Relaxed point defects in HfGeO4 (I41/a)

Each is one defect in a periodic cell, named by the atoms that it adds and removes. Nearby atoms may have rearranged, and its site needn't be the most stable one. Unless it was free, the lattice is the bulk crystal's, which may come from another functional.

Cr in place of one Ge atom (CrGe15Hf16O64, charge -1, atomic moments summing to 2.7 μB), loosely relaxed in r2SCAN:
96
Lattice="-9.7084 0 0 0 -9.7084 0 -4.8542 -4.8542 10.5205" pbc="T T T"
O -5.991 -6.928 0.447
O -3.74 -5.206 0.415
O -5.967 -2.076 0.417
O -3.715 -0.354 0.447
O -1.137 -6.925 0.451
O -8.608 -5.227 0.452
O -1.099 -2.056 0.453
O -8.57 -0.357 0.452
Hf -9.707 -8.495 1.323
Hf -4.854 -8.495 1.333
Ge -7.291 -6.07 1.323
Ge -2.448 -6.059 1.309
Hf -9.707 -3.642 1.314
Hf -4.854 -3.641 1.296
Ge -7.259 -1.223 1.309
Ge -2.415 -1.212 1.324
O -6.425 -9.627 2.196
O -1.571 -9.602 2.18
O -8.134 -7.39 2.178
O -3.281 -7.365 2.194
O -6.431 -4.756 2.173
O -1.581 -4.75 2.164
O -8.127 -2.532 2.165
O -3.277 -2.526 2.173
O -8.872 -9.615 3.079
O -3.987 -9.613 3.078
O -10.543 -7.375 3.078
O -5.72 -7.377 3.077
O -8.862 -4.756 3.07
O -3.993 -4.771 3.056
O -10.554 -2.526 3.069
O -5.714 -2.512 3.056
Ge -4.856 -10.914 3.934
Ge -4.852 -6.077 3.934
Hf -2.42 -3.654 3.938
Hf -7.288 -3.629 3.938
Ge -9.732 -10.91 3.96
Hf -7.316 -8.503 3.99
Hf -2.39 -8.487 3.991
Ge -9.684 -6.081 3.962
O -8.403 -11.757 4.794
O -3.595 -11.832 4.804
O -11.097 -10.132 4.779
O -6.152 -10.061 4.814
O -8.317 -6.858 4.779
O -3.554 -6.929 4.814
O -11.013 -5.233 4.794
O -6.112 -5.158 4.804
O -3.574 -9.381 5.708
O -8.396 -9.318 5.708
O -11.015 -7.671 5.708
O -6.131 -7.608 5.707
O -8.399 -4.464 5.695
O -3.512 -4.51 5.705
O -11.016 -2.817 5.694
O -6.195 -2.774 5.705
Hf -7.332 -10.863 6.538
Hf -12.083 -6.128 6.539
Ge -4.854 -3.643 6.505
Hf -12.16 -10.968 6.577
Ge -4.853 -8.496 6.577
Hf -7.255 -6.023 6.577
Ge -9.707 -3.64 6.593
Cr -9.705 -8.496 6.879
O -4.048 -12.064 7.447
O -8.862 -12.025 7.442
O -10.643 -10.025 7.436
O -8.773 -6.964 7.436
O -10.553 -4.963 7.441
O -5.661 -4.928 7.449
O -5.754 -9.768 7.457
O -3.953 -7.223 7.457
O -11.314 -12.14 8.345
O -13.024 -9.824 8.345
O -8.284 -9.644 8.257
O -11.134 -7.344 8.258
O -6.392 -7.166 8.345
O -8.103 -4.848 8.345
O -6.486 -11.95 8.371
O -12.93 -5.04 8.37
Ge -12.153 -13.411 9.248
Ge -7.263 -13.288 9.249
Hf -9.782 -10.953 9.177
Hf -4.867 -10.932 9.199
Ge -12.139 -8.517 9.178
Ge -7.277 -8.473 9.179
Hf -4.839 -6.058 9.199
Hf -9.636 -6.037 9.176
O -10.808 -14.219 10.099
O -5.953 -14.185 10.074
O -13.465 -12.516 10.073
O -8.608 -12.479 10.099
O -10.846 -9.368 10.071
O -5.996 -9.349 10.058
O -13.42 -7.641 10.059
O -8.57 -7.621 10.071

Cr in place of one Ge atom (CrGe31Hf32O128, atomic moments summing to 1.8 μB), relaxed in r2SCAN:
192
Lattice="9.7084 9.7084 0 -9.7084 9.7084 0 0 9.7084 10.5205" pbc="T T T"
O -1.118 2.789 0.449
O -3.737 4.492 0.448
O 1.117 4.492 0.448
O -5.972 7.644 0.447
O -1.118 7.643 0.447
O 3.737 7.644 0.447
O -8.591 9.347 0.448
O -3.737 9.347 0.446
O 1.12 9.348 0.442
O 5.97 9.347 0.447
O -5.971 12.498 0.447
O -1.12 12.497 0.443
O 3.736 12.498 0.447
O -3.737 14.201 0.447
O 1.117 14.202 0.447
O -1.118 17.353 0.448
Hf 0 1.214 1.317
Ge 2.427 3.64 1.315
Hf -4.855 6.068 1.315
Hf -0.001 6.068 1.315
Hf 4.854 6.068 1.315
Ge -7.282 8.495 1.316
Ge -2.428 8.494 1.314
Ge 2.426 8.494 1.315
Ge 7.28 8.495 1.315
Hf -4.854 10.922 1.315
Hf -0.001 10.922 1.313
Hf 4.854 10.923 1.315
Ge -2.427 13.35 1.315
Ge 2.426 13.35 1.314
Ge 7.28 13.349 1.316
Hf 0 15.777 1.315
O -1.576 4.95 2.184
O -3.279 7.185 2.182
O 1.575 7.185 2.182
O -6.429 9.804 2.183
O -1.575 9.804 2.181
O 3.278 9.805 2.181
O -8.134 12.042 2.186
O -3.278 12.039 2.182
O 1.575 12.04 2.181
O 6.429 12.039 2.183
O -6.43 14.659 2.182
O -1.576 14.659 2.182
O 3.278 14.658 2.182
O -3.279 16.894 2.183
O 1.575 16.894 2.184
O -1.575 19.51 2.186
O 0.851 4.948 3.08
O -0.851 7.185 3.078
O 4.003 7.185 3.077
O -4.002 9.804 3.076
O 0.851 9.805 3.075
O 5.704 9.804 3.077
O -5.705 12.04 3.078
O -0.852 12.04 3.076
O 4.001 12.04 3.077
O 8.857 12.039 3.078
O -4.003 14.659 3.077
O 0.85 14.659 3.078
O 5.705 14.659 3.077
O -0.852 16.896 3.08
O 4.003 16.893 3.077
O 0.852 19.513 3.077
Hf -2.427 6.067 3.945
Hf 2.428 6.068 3.946
Ge -4.852 8.493 3.943
Ge 0.001 8.495 3.944
Ge 4.854 8.495 3.945
Hf -2.427 10.922 3.944
Hf 2.426 10.922 3.944
Hf 7.281 10.923 3.947
Ge -4.854 13.349 3.945
Ge -0.002 13.349 3.944
Ge 4.852 13.351 3.944
Hf -2.428 15.776 3.946
Hf 2.427 15.776 3.945
Ge 0.001 18.206 3.948
Hf 2.427 20.629 3.947
Ge 0 23.055 3.947
O 1.31 7.644 4.812
O -1.309 9.345 4.812
O 3.544 9.347 4.812
O -3.545 12.497 4.813
O 1.308 12.498 4.812
O 6.16 12.498 4.812
O -6.166 14.199 4.811
O -1.311 14.2 4.813
O 3.543 14.201 4.813
O 8.397 14.197 4.813
O -3.544 17.354 4.812
O 1.311 17.354 4.813
O 6.165 17.351 4.813
O -1.3 19.061 4.825
O 3.549 19.054 4.812
O 1.299 22.2 4.825
O -1.309 6.918 5.707
O -3.544 10.07 5.707
O 1.309 10.071 5.707
O -6.166 11.771 5.708
O -1.31 11.773 5.707
O 3.544 11.774 5.707
O -8.399 14.926 5.707
O -3.546 14.925 5.708
O 1.309 14.926 5.707
O 6.164 14.925 5.707
O -6.164 16.628 5.707
O -1.309 16.627 5.708
O 3.544 16.628 5.706
O -3.543 19.782 5.708
O 1.315 19.779 5.701
O -1.315 21.481 5.702
Ge 0.001 6.069 6.577
Hf -2.427 8.494 6.575
Hf 2.428 8.496 6.575
Ge -4.853 10.922 6.574
Ge -0.001 10.922 6.575
Ge 4.854 10.922 6.574
Hf -2.428 13.349 6.575
Hf 2.427 13.35 6.576
Ge -4.855 15.776 6.576
Ge 0 15.775 6.578
Ge 4.854 15.775 6.573
Hf -2.424 18.204 6.578
Hf 2.427 18.207 6.572
Cr 0.001 20.63 6.581
Hf -2.426 23.054 6.573
Hf 2.424 23.058 6.577
O -0.852 9.612 7.443
O -4.004 12.231 7.443
O 0.851 12.231 7.443
O -5.706 14.467 7.444
O -0.852 14.465 7.444
O 4.003 14.467 7.443
O -8.856 17.088 7.444
O -4.003 17.085 7.444
O 0.848 17.088 7.442
O 5.705 17.084 7.443
O -5.704 19.322 7.443
O 4.003 19.322 7.443
O -4.003 21.939 7.443
O 0.852 21.95 7.45
O -0.849 24.174 7.443
O -0.854 19.313 7.451
O 1.576 9.614 8.338
O -1.576 12.231 8.338
O 3.278 12.232 8.338
O -3.279 14.465 8.338
O 1.575 14.467 8.337
O 6.432 14.464 8.34
O -6.43 17.088 8.337
O -1.577 17.08 8.339
O 3.275 17.09 8.339
O 8.133 17.085 8.338
O -3.277 19.319 8.337
O 1.565 19.337 8.322
O 6.43 19.32 8.338
O -1.566 21.927 8.323
O 3.276 21.942 8.338
O 1.577 24.181 8.338
Hf 0 8.495 9.206
Ge -2.427 10.922 9.205
Ge 2.428 10.923 9.207
Hf -4.855 13.349 9.205
Hf 0 13.348 9.206
Hf 4.854 13.35 9.204
Ge -7.28 15.78 9.207
Ge -2.429 15.773 9.208
Ge 2.428 15.777 9.205
Ge 7.281 15.776 9.206
Hf -4.854 18.203 9.205
Hf -0.003 18.202 9.203
Hf 4.855 18.202 9.204
Ge -2.424 20.63 9.202
Ge 2.425 20.631 9.204
Hf 0.002 23.059 9.203
O 1.118 11.773 10.075
O -1.118 14.923 10.075
O 3.737 14.925 10.073
O -3.738 16.627 10.074
O 1.117 16.627 10.073
O 5.971 16.627 10.073
O -5.971 19.779 10.073
O -1.118 19.778 10.073
O 3.734 19.778 10.07
O 8.59 19.779 10.074
O -3.734 21.482 10.07
O 1.117 21.483 10.073
O 5.971 21.481 10.073
O -1.117 24.634 10.074
O 3.737 24.634 10.073
O 1.118 26.338 10.074

Cr in place of one Ge atom (CrGe31Hf32O128, charge +1, atomic moments summing to 0.9 μB), relaxed in r2SCAN:
192
Lattice="9.7084 9.7084 0 -9.7084 9.7084 0 0 9.7084 10.5205" pbc="T T T"
O -3.741 4.491 0.446
O 1.117 4.495 0.443
O -5.968 7.645 0.446
O 3.735 7.642 0.445
O 1.128 9.348 0.447
O 5.971 9.347 0.444
O -3.726 9.35 0.438
O -5.972 12.497 0.445
O -1.128 12.496 0.448
O 3.726 12.494 0.437
O -3.736 14.202 0.446
O -1.118 17.35 0.443
O -1.118 2.79 0.45
O -1.113 7.644 0.453
O -8.591 9.346 0.45
O 1.113 14.201 0.452
Hf 0 1.214 1.312
Ge -2.431 3.642 1.312
Ge 2.428 3.646 1.307
Hf -4.854 6.068 1.315
Hf -0.002 6.063 1.32
Hf 4.854 6.068 1.315
Ge -7.279 8.494 1.312
Ge -2.429 8.491 1.318
Ge 2.432 8.492 1.323
Ge 7.279 8.49 1.307
Hf -4.85 10.92 1.31
Hf 0 10.922 1.318
Hf 4.85 10.924 1.31
Ge -2.433 13.35 1.323
Ge 2.428 13.352 1.317
Hf 0.001 15.781 1.32
O -1.572 4.939 2.193
O -3.277 7.18 2.184
O 1.574 7.184 2.185
O -6.431 9.809 2.177
O -1.577 9.804 2.18
O 3.281 9.804 2.187
O -8.135 12.05 2.182
O -3.282 12.039 2.187
O 1.576 12.039 2.18
O 6.43 12.035 2.177
O -6.429 14.657 2.184
O -1.575 14.659 2.185
O 3.277 14.663 2.184
O -3.28 16.895 2.184
O 1.571 16.904 2.192
O -1.574 19.502 2.182
O 0.851 4.951 3.077
O -0.852 7.181 3.082
O 4.001 7.184 3.074
O -4.009 9.801 3.078
O 0.852 9.804 3.077
O 5.705 9.801 3.072
O -5.705 12.042 3.073
O -0.853 12.039 3.077
O 4.009 12.042 3.078
O 8.855 12.027 3.089
O -4.001 14.66 3.075
O 0.851 14.663 3.081
O 5.709 14.655 3.082
O -0.851 16.892 3.077
O 3.999 16.897 3.082
O 0.854 19.525 3.089
Ge 0.003 3.639 3.933
Hf 2.426 6.07 3.943
Ge 0.001 8.494 3.945
Ge 4.847 8.493 3.939
Hf -7.269 10.936 3.917
Hf -2.428 10.918 3.946
Hf 2.428 10.926 3.946
Hf 7.268 10.907 3.917
Ge -4.848 13.351 3.939
Ge -0.002 13.35 3.945
Hf -2.426 15.774 3.943
Hf 2.425 15.78 3.948
Hf 7.283 15.771 3.949
Ge -0.003 18.204 3.933
Ge 4.86 13.347 3.954
Ge 4.848 18.205 3.953
O 1.312 7.644 4.814
O -1.312 9.339 4.814
O 3.553 9.352 4.816
O -3.554 12.492 4.816
O 1.311 12.504 4.814
O 6.184 12.495 4.815
O -6.163 14.189 4.815
O -1.312 14.2 4.814
O 3.55 14.208 4.816
O 8.4 14.171 4.827
O 6.157 17.344 4.816
O -3.546 17.363 4.815
O 1.309 17.38 4.827
O -1.305 19.061 4.811
O 3.524 19.057 4.815
O 1.304 22.199 4.812
O -1.311 6.903 5.711
O -3.551 10.063 5.705
O 1.313 10.074 5.708
O -6.19 11.751 5.706
O -1.313 11.771 5.708
O 3.552 11.781 5.705
O -8.396 14.921 5.708
O -3.547 14.927 5.701
O 1.311 14.941 5.711
O 6.165 14.922 5.717
O -6.162 16.626 5.701
O -1.312 16.631 5.708
O 3.543 16.63 5.716
O -3.519 19.802 5.706
O 1.264 19.802 5.742
O -1.265 21.457 5.743
Hf 2.431 8.497 6.575
Ge -0.001 10.922 6.575
Ge 4.858 10.926 6.571
Hf -2.431 13.348 6.575
Hf -7.262 13.363 6.555
Hf 2.425 13.353 6.575
Hf 7.268 13.368 6.596
Ge -4.855 15.776 6.569
Ge -0.004 15.78 6.58
Ge 4.854 15.776 6.581
Hf -2.447 18.189 6.555
Hf 2.441 18.185 6.595
Hf 7.283 18.199 6.575
Cr 0 20.63 6.577
Ge 4.851 20.626 6.57
Ge 0.005 25.481 6.58
O -0.849 9.609 7.443
O -4.019 12.233 7.439
O 0.848 12.235 7.443
O -5.708 14.466 7.434
O -0.859 14.474 7.446
O 4.004 14.469 7.45
O -8.849 17.079 7.445
O -4.001 17.087 7.434
O 0.829 17.112 7.444
O 5.703 17.084 7.45
O -5.69 19.32 7.44
O 4 19.318 7.443
O -0.828 19.365 7.408
O -3.999 21.943 7.443
O 0.828 21.896 7.408
O -0.828 24.149 7.444
O 1.582 9.611 8.337
O -1.582 12.234 8.337
O 3.278 12.234 8.337
O -3.286 14.473 8.335
O 1.57 14.476 8.334
O 6.441 14.468 8.336
O -6.423 17.08 8.334
O -1.573 17.105 8.335
O 3.267 17.086 8.335
O 8.139 17.077 8.334
O -3.25 19.322 8.323
O 1.568 19.328 8.338
O 6.43 19.319 8.336
O -1.568 21.935 8.339
O 3.25 21.939 8.324
O 1.573 24.156 8.335
Ge -2.428 10.921 9.205
Ge 2.429 10.923 9.206
Hf -0.004 13.35 9.205
Hf 4.852 13.348 9.208
Ge -7.283 15.771 9.197
Ge -2.425 15.782 9.198
Ge 2.429 15.77 9.211
Ge 7.28 15.783 9.212
Hf -9.705 18.203 9.205
Hf -4.85 18.205 9.202
Hf 0.014 18.191 9.233
Hf 4.857 18.204 9.208
Ge -2.427 20.633 9.217
Ge 2.427 20.627 9.218
Hf -0.014 23.07 9.234
Hf 4.85 23.056 9.202
O 1.118 11.774 10.074
O -1.121 14.931 10.073
O 3.738 14.923 10.075
O -3.734 16.631 10.069
O 1.12 16.627 10.078
O 5.97 16.629 10.076
O -5.968 19.778 10.07
O -1.106 19.776 10.062
O 3.738 19.778 10.074
O 8.59 19.778 10.073
O -3.738 21.482 10.073
O 1.106 21.484 10.062
O 5.968 21.482 10.069
O -1.12 24.634 10.078
O 3.733 24.63 10.069
O 1.12 26.33 10.073

Fe in place of one Ge atom (FeGe15Hf16O64, charge -2, atomic moments summing to 3.9 μB), loosely relaxed in r2SCAN:
96
Lattice="-9.7084 0 0 0 -9.7084 0 -4.8542 -4.8542 10.5205" pbc="T T T"
O -5.988 -6.922 0.439
O -1.133 -6.921 0.45
O -3.755 -5.213 0.442
O -5.952 -2.069 0.443
O -8.574 -0.361 0.449
O -3.718 -0.36 0.439
O -8.608 -5.231 0.465
O -1.099 -2.051 0.465
Hf -9.707 -8.495 1.323
Hf -4.854 -8.495 1.315
Ge -7.29 -6.081 1.323
Ge -2.443 -6.058 1.306
Hf -9.708 -3.641 1.314
Hf -4.854 -3.641 1.304
Ge -7.264 -1.223 1.307
Ge -2.417 -1.201 1.324
O -6.427 -9.627 2.191
O -1.571 -9.595 2.183
O -8.135 -7.395 2.182
O -3.28 -7.362 2.191
O -6.43 -4.769 2.179
O -1.588 -4.743 2.163
O -8.119 -2.539 2.163
O -3.278 -2.513 2.178
O -8.868 -9.629 3.065
O -3.982 -9.61 3.055
O -10.547 -7.361 3.065
O -5.725 -7.38 3.055
O -8.864 -4.763 3.077
O -4.005 -4.753 3.064
O -10.552 -2.518 3.076
O -5.702 -2.528 3.064
Ge -4.816 -10.93 3.915
Ge -4.891 -6.06 3.915
Hf -7.285 -3.64 3.945
Hf -2.422 -3.641 3.945
Ge -9.719 -10.911 3.973
Hf -7.301 -8.54 3.992
Hf -2.406 -8.449 3.992
Ge -9.697 -6.079 3.973
O -8.398 -11.789 4.789
O -3.544 -11.804 4.795
O -11.054 -10.091 4.803
O -6.084 -10.077 4.806
O -8.362 -6.899 4.804
O -3.623 -6.913 4.806
O -11.018 -5.201 4.79
O -6.163 -5.187 4.794
O -8.253 -9.389 5.651
O -3.555 -9.37 5.708
O -11.163 -7.602 5.651
O -6.152 -7.621 5.708
O -8.412 -4.489 5.699
O -3.535 -4.487 5.702
O -11.003 -2.793 5.699
O -6.171 -2.796 5.702
Hf -7.293 -10.886 6.541
Hf -12.122 -6.105 6.542
Hf -12.114 -10.926 6.602
Fe -9.708 -8.495 6.629
Ge -4.853 -8.496 6.558
Hf -7.301 -6.065 6.602
Ge -9.707 -3.64 6.595
Ge -4.853 -3.642 6.561
O -8.844 -12.039 7.438
O -4.018 -12.041 7.445
O -10.57 -4.951 7.437
O -5.689 -4.951 7.445
O -10.626 -9.965 7.497
O -5.714 -9.785 7.451
O -3.993 -7.207 7.451
O -8.788 -7.027 7.497
O -11.295 -12.129 8.342
O -8.136 -9.816 8.334
O -11.279 -7.174 8.334
O -8.12 -4.86 8.343
O -6.418 -12.019 8.36
O -13.014 -9.809 8.357
O -6.402 -7.182 8.358
O -12.997 -4.971 8.359
Ge -12.146 -13.394 9.239
Ge -7.269 -13.305 9.241
Hf -9.761 -10.912 9.161
Hf -4.859 -10.921 9.203
Ge -12.129 -8.491 9.172
Ge -7.288 -8.5 9.172
Hf -9.655 -6.078 9.16
Hf -4.847 -6.068 9.202
O -10.818 -14.221 10.096
O -5.96 -14.195 10.082
O -13.455 -12.504 10.081
O -8.597 -12.478 10.096
O -10.845 -9.339 10.081
O -5.981 -9.341 10.071
O -8.571 -7.651 10.082
O -13.435 -7.649 10.071

Fe in place of one Ge atom (FeGe15Hf16O64, atomic moments summing to 3.8 μB), relaxed in r2SCAN:
96
Lattice="-9.7084 0 0 0 -9.7084 0 -4.8542 -4.8542 10.5205" pbc="T T T"
O -5.969 -6.919 0.443
O -8.58 -5.212 0.44
O -3.731 -5.212 0.445
O -5.975 -2.07 0.446
O -1.127 -2.07 0.44
O -3.738 -0.363 0.443
O -1.108 -6.917 0.462
O -8.599 -0.365 0.461
Hf -9.707 -8.495 1.324
Hf -4.853 -8.495 1.314
Ge -7.279 -6.071 1.314
Ge -2.429 -6.069 1.316
Hf -9.707 -3.641 1.314
Hf -4.854 -3.641 1.304
Ge -7.278 -1.213 1.316
Ge -2.427 -1.21 1.314
O -6.429 -9.614 2.186
O -1.571 -9.614 2.181
O -8.135 -7.376 2.181
O -3.278 -7.377 2.186
O -6.429 -4.753 2.17
O -1.572 -4.764 2.187
O -8.135 -2.518 2.186
O -3.278 -2.528 2.17
O -8.856 -9.601 3.108
O -3.999 -9.615 3.069
O -10.559 -7.389 3.107
O -5.708 -7.375 3.069
O -8.856 -4.754 3.071
O -4 -4.76 3.072
O -10.559 -2.529 3.07
O -5.707 -2.522 3.072
Ge -9.718 -10.926 3.942
Ge -4.852 -10.924 3.938
Ge -9.698 -6.065 3.943
Ge -4.856 -6.067 3.937
Hf -2.423 -3.652 3.941
Hf -7.283 -3.63 3.941
Hf -7.271 -8.492 3.954
Hf -2.436 -8.498 3.955
O -8.398 -11.754 4.817
O -3.548 -11.786 4.802
O -11.037 -10.079 4.793
O -6.15 -10.07 4.818
O -8.379 -6.912 4.793
O -3.559 -6.921 4.818
O -11.018 -5.237 4.818
O -6.159 -5.204 4.801
O -3.555 -9.356 5.698
O -6.151 -7.635 5.698
O -8.404 -4.485 5.694
O -3.541 -4.491 5.706
O -11.01 -2.797 5.694
O -6.165 -2.792 5.706
O -8.333 -9.335 5.781
O -11.082 -7.656 5.78
Hf -12.143 -10.936 6.558
Hf -7.271 -10.926 6.589
Fe -9.707 -8.495 6.591
Ge -4.853 -8.495 6.57
Hf -12.144 -6.066 6.589
Hf -7.272 -6.056 6.558
Ge -9.707 -3.641 6.58
Ge -4.853 -3.641 6.569
O -4.006 -12.044 7.445
O -10.551 -9.881 7.366
O -8.865 -7.109 7.366
O -5.701 -4.946 7.444
O -8.846 -12.051 7.452
O -5.698 -9.799 7.453
O -4.009 -7.191 7.453
O -10.569 -4.939 7.452
O -11.283 -12.055 8.33
O -12.967 -9.807 8.33
O -6.448 -7.183 8.331
O -8.133 -4.935 8.33
O -6.423 -12.033 8.352
O -8.134 -9.81 8.35
O -11.282 -7.179 8.351
O -12.993 -4.957 8.351
Ge -12.137 -13.353 9.207
Ge -7.279 -13.345 9.207
Hf -9.705 -10.934 9.196
Hf -4.842 -10.921 9.208
Ge -12.139 -8.489 9.209
Ge -7.277 -8.502 9.209
Hf -9.711 -6.056 9.195
Hf -4.865 -6.069 9.208
O -10.813 -9.348 10.043
O -8.603 -7.641 10.042
O -10.829 -14.203 10.081
O -5.974 -14.2 10.077
O -13.443 -12.498 10.076
O -8.586 -12.495 10.081
O -5.965 -9.347 10.077
O -13.45 -7.643 10.076

Fe in place of one Ge atom (FeGe15Hf16O64, charge +2, atomic moments summing to 1.9 μB), loosely relaxed in r2SCAN:
96
Lattice="-9.7084 0 0 0 -9.7084 0 -4.8542 -4.8542 10.5205" pbc="T T T"
O -5.962 -6.918 0.442
O -1.099 -6.918 0.442
O -8.57 -5.202 0.432
O -3.707 -5.213 0.446
O -6.003 -2.073 0.446
O -1.139 -2.083 0.431
O -8.61 -0.368 0.44
O -3.75 -0.369 0.443
Hf -9.71 -8.499 1.316
Hf -4.854 -8.498 1.305
Ge -7.278 -6.074 1.309
Ge -2.405 -6.074 1.317
Hf -9.709 -3.642 1.315
Hf -4.854 -3.642 1.304
Ge -7.305 -1.212 1.318
Ge -2.431 -1.212 1.308
O -6.426 -9.62 2.175
O -1.573 -9.633 2.204
O -8.139 -7.361 2.203
O -3.284 -7.373 2.175
O -6.425 -4.759 2.17
O -1.56 -4.77 2.201
O -8.149 -2.517 2.201
O -3.283 -2.527 2.169
O -8.829 -9.614 3.073
O -4.01 -9.607 3.062
O -10.591 -7.381 3.073
O -5.704 -7.384 3.06
O -8.849 -4.777 3.087
O -4.013 -4.747 3.078
O -10.57 -2.508 3.087
O -5.699 -2.536 3.076
Ge -9.671 -10.935 3.928
Ge -4.841 -10.936 3.922
Hf -7.244 -8.516 3.91
Hf -2.468 -8.48 3.91
Ge -9.749 -6.059 3.927
Ge -4.871 -6.057 3.921
Hf -7.277 -3.648 3.942
Hf -2.435 -3.635 3.942
O -8.374 -11.775 4.826
O -3.474 -11.704 4.79
O -6.127 -10.079 4.817
O -3.587 -6.915 4.817
O -6.238 -5.288 4.789
O -11.047 -5.219 4.825
O -10.847 -9.937 4.881
O -8.573 -7.057 4.88
O -8.308 -9.378 5.734
O -3.504 -9.313 5.701
O -6.208 -7.68 5.7
O -11.115 -7.617 5.737
O -8.417 -4.522 5.699
O -3.579 -4.462 5.699
O -11.003 -2.763 5.698
O -6.132 -2.822 5.698
Fe -9.712 -8.498 6.261
Ge -4.856 -8.496 6.547
Hf -7.222 -10.979 6.593
Hf -12.133 -10.908 6.553
Hf -7.287 -6.085 6.553
Hf -12.198 -6.012 6.593
Ge -9.71 -3.642 6.566
Ge -4.855 -3.642 6.642
O -10.448 -9.626 7.35
O -8.974 -7.369 7.347
O -8.849 -12.048 7.447
O -3.974 -12.015 7.438
O -5.658 -9.822 7.442
O -4.052 -7.171 7.442
O -5.737 -4.979 7.437
O -10.57 -4.945 7.446
O -6.384 -12.109 8.313
O -11.251 -11.989 8.318
O -12.914 -9.798 8.313
O -6.504 -7.196 8.312
O -8.166 -5.005 8.318
O -13.035 -4.882 8.312
O -8.056 -9.887 8.365
O -11.362 -7.107 8.366
Ge -7.289 -13.397 9.183
Ge -12.129 -13.305 9.183
Hf -9.648 -10.939 9.234
Hf -4.828 -10.907 9.215
Ge -12.127 -8.478 9.228
Ge -7.292 -8.517 9.226
Hf -9.768 -6.053 9.234
Hf -4.882 -6.086 9.215
O -10.788 -9.345 10.028
O -8.628 -7.649 10.027
O -10.845 -14.185 10.063
O -5.991 -14.221 10.079
O -13.428 -12.481 10.078
O -8.572 -12.518 10.063
O -5.957 -9.344 10.076
O -13.462 -7.65 10.074

Fe in place of one Ge atom (FeGe15Hf16O64, charge -4, atomic moments summing to 3.9 μB), loosely relaxed in r2SCAN:
96
Lattice="-9.7084 0 0 0 -9.7084 0 -4.8542 -4.8542 10.5205" pbc="T T T"
O -8.611 -5.201 0.45
O -5.947 -2.093 0.436
O -5.999 -6.977 0.479
O -1.128 -6.936 0.483
O -3.625 -5.227 0.456
O -1.22 -2.022 0.48
O -8.585 -0.313 0.486
O -3.74 -0.34 0.466
Hf -9.704 -8.479 1.335
Hf -4.874 -8.508 1.326
Ge -7.297 -6.059 1.286
Hf -4.847 -3.699 1.281
Hf -9.711 -3.573 1.282
Ge -7.267 -1.237 1.261
Ge -2.391 -6.071 1.384
Ge -2.473 -1.171 1.391
O -6.441 -9.65 2.191
O -1.583 -9.561 2.206
O -8.141 -7.364 2.189
O -3.29 -7.378 2.213
O -6.432 -4.804 2.223
O -1.564 -4.723 2.207
O -8.108 -2.516 2.188
O -3.295 -2.517 2.22
O -8.894 -9.594 3.096
O -3.982 -9.642 3.055
O -5.716 -7.415 3.089
O -10.566 -7.32 3.069
O -3.992 -4.778 3.057
O -8.862 -4.734 3.077
O -5.701 -2.557 3.071
O -10.559 -2.477 3.071
Ge -4.838 -10.947 3.915
Ge -4.884 -6.073 3.916
Hf -7.285 -3.637 3.935
Ge -9.74 -10.885 3.999
Hf -7.307 -8.538 3.996
Hf -2.42 -8.442 4.015
Ge -9.683 -6.054 3.966
Hf -2.421 -3.629 3.951
O -8.426 -11.79 4.795
O -3.569 -11.801 4.815
O -11.08 -10.073 4.821
O -6.124 -10.095 4.782
O -8.347 -6.884 4.788
O -3.612 -6.906 4.813
O -10.99 -5.182 4.807
O -6.133 -5.177 4.804
O -11.151 -7.596 5.643
O -8.289 -9.378 5.653
O -3.589 -9.356 5.688
O -6.144 -7.63 5.717
O -8.388 -4.481 5.682
O -3.524 -4.496 5.676
O -11.011 -2.762 5.665
O -6.193 -2.792 5.692
Hf -7.314 -10.87 6.541
Ge -4.88 -3.694 6.512
Ge -9.686 -3.583 6.531
Hf -12.18 -10.925 6.648
Ge -4.846 -8.489 6.607
Hf -12.071 -6.082 6.581
Hf -7.288 -6.071 6.598
Fe -9.743 -8.488 6.7
O -4.043 -12.169 7.449
O -8.837 -12.016 7.413
O -5.777 -9.778 7.424
O -5.708 -4.97 7.423
O -10.546 -4.826 7.425
O -10.66 -9.97 7.524
O -3.983 -7.19 7.465
O -8.756 -7.027 7.474
O -13.16 -10.003 8.226
O -11.187 -6.928 8.248
O -8.155 -9.801 8.337
O -8.092 -4.865 8.339
O -11.303 -12.11 8.368
O -6.458 -12.014 8.358
O -6.398 -7.2 8.359
O -13.022 -4.966 8.375
Ge -12.105 -8.492 9.142
Hf -9.658 -6.051 9.131
Ge -12.159 -13.389 9.228
Hf -9.749 -10.91 9.201
Hf -4.873 -10.943 9.175
Ge -7.294 -8.502 9.2
Hf -4.871 -6.07 9.243
Ge -7.277 -13.302 9.25
O -10.85 -14.234 10.108
O -5.957 -14.162 10.092
O -13.447 -12.488 10.1
O -8.626 -12.508 10.096
O -5.972 -9.342 10.067
O -8.587 -7.643 10.076
O -10.657 -9.473 10.234
O -13.622 -7.529 10.191
